Relaxed surfaces of HgBe3Te4 (I-42m)

Miller indices refer to the conventional cell with roughly a = 5.8 Å, c = 11.7 Å. A slab's termination, or an adsorbate's site, needn't be the most stable one. Unless it was free, the lattice is the bulk crystal's, which may come from another functional.

A (102) slab (15 Be, 5 Hg and 20 Te atoms), relaxed in r2SCAN+rVV10:
40
Lattice="5.872 0 0 0 16.5174 0 0 0 22.8914" pbc="T T F"
Te 1.853 8.245 6.909
Te 1.2 4.382 7.167
Te 1.378 16.142 7.181
Te 1.446 12.228 7.402
Hg 2.552 2.058 7.656
Be 2.624 6.186 7.815
Be 2.661 10.253 7.865
Be 2.62 14.242 7.927
Hg 0.249 8.197 9.21
Te 4.629 14.349 9.207
Be 0.085 4.055 9.331
Be 0.111 16.405 9.258
Te 4.657 1.957 9.445
Te 4.39 5.975 9.419
Be 0.057 12.268 9.421
Te 4.361 10.378 9.49
Be 3.038 1.974 11.331
Te 1.691 4.047 11.252
Te 1.383 0.093 11.364
Be 3.04 6.08 11.446
Hg 2.97 14.339 11.446
Te 1.383 12.067 11.528
Te 1.691 8.113 11.639
Be 3.038 10.186 11.56
Te 4.361 1.782 13.401
Te 4.657 10.203 13.446
Te 4.39 6.184 13.473
Be 0.057 16.409 13.471
Be 0.085 8.104 13.56
Be 0.111 12.272 13.633
Hg 0.249 3.962 13.681
Te 4.629 14.329 13.684
Be 2.661 1.906 15.026
Be 2.62 14.435 14.964
Be 2.624 5.973 15.077
Hg 2.552 10.101 15.236
Te 1.446 16.45 15.489
Te 1.2 7.777 15.724
Te 1.378 12.535 15.71
Te 1.853 3.915 15.982

A (110) slab (9 Be, 3 Hg and 12 Te atoms), relaxed in r2SCAN+rVV10 with the first 8 atoms held:
24
Lattice="7.1391 0 0 -2.3093 6.7552 0 0 0 24.8488" pbc="T T F"
Be 0 0 11.282
Te -0.19 2.431 11.282
Hg 2.415 3.378 11.282
Te 2.468 6.148 11.282
Te -1.033 5.843 13.15
Be 3.57 0 13.358
Be -1.155 3.378 13.358
Te 3.691 2.465 13.567
Te -0.05 2.879 7.037
Te 2.09 5.871 7.037
Hg 6.814 0.232 7.572
Be 2.085 3.614 7.674
Te 3.698 2.461 8.955
Be -1.136 3.372 9.178
Be 1.271 6.74 9.178
Te -1.008 5.825 9.441
Te 0.07 2.714 15.384
Te 2.284 5.811 15.384
Be 2.435 3.363 15.506
Hg -2.185 6.666 15.581
Be 3.247 0.179 17.014
Be 5.711 3.625 17.014
Te 3.582 2.543 17.527
Te -0.976 5.802 17.951

A (111) slab (18 Be, 6 Hg and 24 Te atoms), relaxed in r2SCAN+rVV10 with the first 20 atoms held:
48
Lattice="8.3042 0 0 -4.1521 12.3347 0 0 0 25.5399" pbc="T T F"
Be 2.076 2.035 10.59
Be 6.228 2.035 10.59
Te -2.285 9.46 11.04
Te 2.285 9.46 11.04
Hg 0 10.937 11.568
Be 4.152 10.937 11.568
Te 0 6.317 11.899
Te 4.152 6.176 12.292
Be -2.076 7.504 12.545
Be 2.076 7.504 12.545
Te 2.285 2.594 12.995
Te 6.02 2.594 12.995
Hg 0 4.071 13.523
Be 4.152 4.071 13.523
Te 4.152 11.785 13.854
Te 0 11.645 14.247
Be 2.076 0.638 14.5
Be 6.228 0.638 14.5
Te -1.868 8.062 14.95
Te 1.868 8.062 14.95
Te -1.816 10.625 7.025
Te 1.816 10.625 7.025
Te 4.152 7.643 7.85
Hg 4.152 11.726 7.933
Be 0 11.708 8.088
Te 0 7.408 8.19
Be -2.051 8.76 8.637
Be 2.051 8.76 8.637
Te 1.786 3.852 9.023
Te 6.518 3.852 9.023
Hg 4.152 5.457 9.494
Be 0 5.484 9.626
Te 4.152 0.875 9.897
Te 0 0.693 10.342
Be 0 9.548 15.584
Hg 4.152 9.596 15.645
Be 2.097 5.881 15.852
Be 6.207 5.881 15.852
Te 4.152 4.668 15.956
Te 0 4.748 16.402
Te 2.12 1.349 16.847
Te 6.185 1.349 16.847
Be 0 2.318 16.79
Be -2.126 11.469 17.709
Be 2.126 11.469 17.709
Te 0 10.236 17.912
Te 4.152 10.314 18.338
Hg 4.152 3.217 19.472

A (111) slab (18 Be, 6 Hg and 24 Te atoms), relaxed in r2SCAN+rVV10 with the first 20 atoms held:
48
Lattice="8.3042 0 0 -4.1521 12.3347 0 0 0 25.5399" pbc="T T F"
Be 2.076 2.035 10.59
Be 6.228 2.035 10.59
Te -2.285 9.46 11.04
Te 2.285 9.46 11.04
Hg 0 10.937 11.568
Be 4.152 10.937 11.568
Te 0 6.317 11.899
Te 4.152 6.176 12.292
Be -2.076 7.504 12.545
Be 2.076 7.504 12.545
Te 2.285 2.594 12.995
Te 6.02 2.594 12.995
Hg 0 4.071 13.523
Be 4.152 4.071 13.523
Te 4.152 11.785 13.854
Te 0 11.645 14.247
Be 2.076 0.638 14.5
Be 6.228 0.638 14.5
Te -1.868 8.062 14.95
Te 1.868 8.062 14.95
Te -1.81 10.626 7.034
Te 1.81 10.626 7.034
Te 4.152 7.654 7.904
Hg 4.152 11.693 7.932
Be 0 11.687 8.1
Te 0 7.411 8.285
Be -2.05 8.747 8.633
Be 2.05 8.747 8.633
Te 1.816 3.87 9.036
Te 6.488 3.87 9.036
Hg 4.152 5.422 9.504
Be 0 5.4 9.64
Te 4.152 0.874 9.901
Te 0 0.705 10.337
Be 0 9.545 15.575
Hg 4.152 9.588 15.637
Be 2.09 5.88 15.853
Be 6.214 5.88 15.853
Te 4.152 4.674 15.95
Te 0 4.748 16.411
Te 2.123 1.351 16.848
Te 6.181 1.351 16.848
Be 0 2.315 16.791
Be -2.128 11.468 17.702
Be 2.128 11.468 17.702
Te 0 10.232 17.906
Te 4.152 10.311 18.332
Hg 4.152 3.277 19.426

A (103) slab (24 Be, 8 Hg and 32 Te atoms), relaxed in r2SCAN+rVV10 with the first 22 atoms held:
64
Lattice="10.9511 0 0 3.1486 11.314 0 0 0 27.1891" pbc="T T F"
Te 1.54 0.942 11.396
Te 3.114 6.599 11.396
Be 4.654 4.8 11.978
Be 6.228 10.457 11.978
Te 6.902 5.545 12.561
Te 8.476 11.202 12.561
Be 8.555 3.714 12.786
Be 10.13 9.371 12.786
Te 10.759 4.778 13.174
Te 12.333 10.435 13.174
Hg 1.505 2.629 13.595
Hg 3.08 8.286 13.595
Te 4.07 3.592 14.015
Te 5.644 9.249 14.015
Be 5.407 1.543 14.403
Be 6.981 7.2 14.403
Te 7.768 2.257 14.628
Te 9.342 7.914 14.628
Be 9.308 0.457 15.211
Be 10.882 6.114 15.211
Te 0.605 1.202 15.793
Te 2.179 6.859 15.793
Te 2.795 1.26 7.416
Te 4.147 6.734 7.43
Hg 3.715 11.256 7.842
Te 7.851 5.144 7.937
Te 9.395 10.877 7.907
Be 5.48 5.098 8.378
Be 7.096 10.694 8.441
Te 11.688 4.423 9.096
Be 9.396 3.853 9.192
Be 10.73 9.453 9.16
Be 3.891 7.867 9.44
Te 13.088 9.807 9.393
Be 2.253 2.548 9.545
Te 4.539 3.454 9.949
Te 6.095 9.101 9.95
Hg 6.195 1.222 10.234
Hg 7.731 6.805 10.16
Te 8.76 2.23 10.802
Te 10.286 7.87 10.834
Be 11.739 5.811 11.103
Be 10.146 0.239 11.225
Be 5.405 10.705 15.967
Be 3.755 4.98 16.087
Te 4.478 0.365 16.379
Te 6.056 6.013 16.365
Hg 7.733 3.814 16.978
Hg 9.259 9.45 17.008
Te 10.289 4.911 17.242
Te 11.863 10.527 17.231
Be 11.75 2.936 17.647
Be 13.155 8.352 17.744
Te 4.7 9.112 17.805
Be 4.724 2.099 17.965
Te 3.067 3.764 18.096
Be 6.544 7.579 18.06
Be 8.608 1.114 18.714
Be 10.418 6.777 18.833
Te 6.714 2.442 19.215
Te 8.435 8.067 19.313
Hg 4.025 11.16 19.344
Te 10.574 2.117 19.753
Te 12.398 7.499 19.77
